Relaxed point defects in PdTe2K2 (Immm)

Each is one defect in a periodic cell, named by the atoms that it adds and removes. Nearby atoms may have rearranged, and its site needn't be the most stable one. Unless it was free, the lattice is the bulk crystal's, which may come from another functional.

One interstitial H atom (HK20Pd10Te20, charge +1), loosely relaxed in HSE06:
51
Lattice="5.0791 3.9312 9.9891 -10.1581 0 7.9913 -5.0791 -11.7936 1.9978" pbc="T T T"
Pd -0.009 -0.021 0.016
Te -5.048 -10.002 3.89
Te -5.07 -5.701 3.976
K -2.017 -3.986 3.996
Te -5.049 -2.245 3.991
Pd -0.008 0.013 3.996
H -6.114 -10.665 5.241
Te 0.043 -1.716 5.943
K -7.105 -7.776 6.022
K -3.011 -7.79 6.016
Pd -5.058 -3.971 5.987
K -7.05 -0.01 5.959
K -3.064 0.003 6.03
Te -5.033 -10.072 8.005
Pd -10.124 -7.875 7.994
Te -5.06 -5.68 8.003
K -2.016 -3.959 7.984
K -8.101 -3.943 7.986
Te -5.048 -2.224 7.978
Pd 0.024 -0.027 7.979
K -13.139 -7.737 9.911
Te -0.001 -1.761 9.945
Te -10.175 -9.587 10.008
K -7.097 -7.872 10.01
K -3.029 -7.838 9.996
Te -10.111 -6.13 9.986
Te 0.054 -6.13 10.043
Pd -5.064 -3.935 9.99
Te -10.193 -1.773 9.993
K -7.063 -0.065 9.968
K -3.061 -0.004 10.006
K 3.066 -0.035 9.978
Te 0.004 1.688 9.977
K -2.064 -3.863 11.931
Pd -10.149 -7.842 11.997
Te -5.058 -5.668 11.983
K -8.099 -3.975 11.973
Te -5.087 -2.199 11.996
Pd 0.013 -0.041 11.97
Te -5.095 2.224 11.997
K -3.142 -7.96 13.92
K -7.09 -7.88 13.983
Te -10.114 -6.113 14.012
Pd -5.044 -3.935 13.987
K -7.034 0.001 14.019
K -3.033 -0.004 13.98
Pd -10.132 -7.845 16.003
Te -5.011 -5.677 15.97
K -8.067 -3.962 15.972
Te -5.053 -2.205 15.994
Te -5.054 2.213 15.996

One interstitial H atom (HK20Pd10Te20, atomic moments summing to 0.7 μB), loosely relaxed in HSE06:
51
Lattice="5.0791 3.9312 9.9891 -10.1581 0 7.9913 -5.0791 -11.7936 1.9978" pbc="T T T"
H 0.042 -1.214 3.182
Te -5.032 -10.064 3.986
K -2.007 -3.922 3.987
Te -5.056 -5.673 4.067
Te -5.021 -2.184 4.063
Pd 0.035 0.173 4.183
K -7.046 -7.913 6.032
K -3.025 -7.873 6.025
Pd -5.02 -3.926 6.046
K -7.056 0.002 6.024
Te 0.021 -1.653 6.081
K -3.014 0.059 6.076
K -7.995 -4.108 7.851
Pd -10.136 -7.839 7.991
Te -4.994 -5.69 8.02
K -1.992 -3.914 7.997
Te -5.039 -2.203 8.057
Pd 0.003 0.053 8.102
Te -5.03 -9.894 8.235
Te -10.137 -2.009 9.482
K 2.975 -0.17 9.844
Te -10.169 -9.569 9.983
K -13.213 -7.836 10.03
Te -10.153 -6.103 9.993
Te 0.068 -6.073 9.964
Pd -5.051 -3.955 10.026
K -7.122 -0.036 9.997
K -3.06 0.037 10.013
K -7.113 -7.815 10.094
K -2.981 -7.795 10.102
Te -0.055 -1.73 10.06
Te 0.027 1.753 10.117
Pd -10.15 -7.841 11.978
Te -5.068 -5.687 12.022
K -8.111 -3.912 11.968
K -2.015 -3.946 12.035
Te -5.081 -2.206 12.012
Te -5.066 2.222 11.976
Pd 0.017 -0.005 12.067
K -3.003 0.006 13.939
Te -10.127 -6.079 13.951
Pd -5.055 -3.943 14
K -7.086 0.058 13.969
K -2.962 -7.888 14.063
K -7.088 -7.844 14.056
Te -5.034 2.229 15.916
Pd -10.126 -7.807 15.951
Te -5.043 -5.666 16.001
K -8.101 -3.91 15.982
Te -5.03 -2.196 15.967
Pd -10.109 -7.834 19.91

One interstitial H atom (HK20Pd10Te20, charge -1), loosely relaxed in HSE06:
51
Lattice="5.0791 3.9312 9.9891 -10.1581 0 7.9913 -5.0791 -11.7936 1.9978" pbc="T T T"
Pd -0.031 -0.044 0.059
Te -5.081 -10.036 4.008
Te -5.07 -5.636 3.968
Te -5.07 -2.151 3.953
Pd 0.022 0.031 4.018
K -1.98 -4 4.055
K -7.198 -0.06 5.807
K -3.005 -0.068 5.845
K -7.075 -7.88 5.987
K -2.923 -7.698 5.969
Pd -5.123 -3.883 5.951
Te 0.029 -1.719 6.002
Pd -10.125 -7.896 7.85
Te -5.135 -5.638 7.92
Te -5.043 -10.047 8.023
K -8.193 -3.922 8.011
Te -5.177 -2.154 7.96
Pd -0.001 0.007 8.012
K -2.161 -3.723 8.184
Te -10.193 -9.871 9.587
K -7.182 -7.941 9.924
K -3.089 -7.828 9.948
Te -10.171 -6.223 9.902
Pd -5.144 -3.918 9.926
K -7.118 0.084 9.933
K -3.132 0.135 9.932
K -13.173 -7.934 10.024
Te -0.042 -1.712 10.021
K 3.048 0.004 10.008
Te -0.031 1.77 9.989
Te -0.047 -6.125 10.128
Te -10.175 -1.772 10.078
Pd -10.191 -8.164 11.726
Te -5.122 -5.657 11.915
Te -5.099 -2.142 11.88
K -8.171 -3.971 12.034
Pd -0.011 0.035 11.975
K -2.071 -3.904 12.053
H -10.195 -6.99 12.727
K -3.045 -7.863 13.902
K -7.289 -7.691 13.874
Pd -5.072 -3.878 13.877
K -7.075 0.019 13.926
K -3.065 0.063 13.921
Te -10.191 -9.501 14.021
Te -10.169 -5.674 14.575
Te -5.06 -5.647 15.805
Te -4.994 -2.154 15.885
Te -5.152 2.175 16.011
Pd -10.208 -7.785 16.081
K -8.018 -3.735 16.19
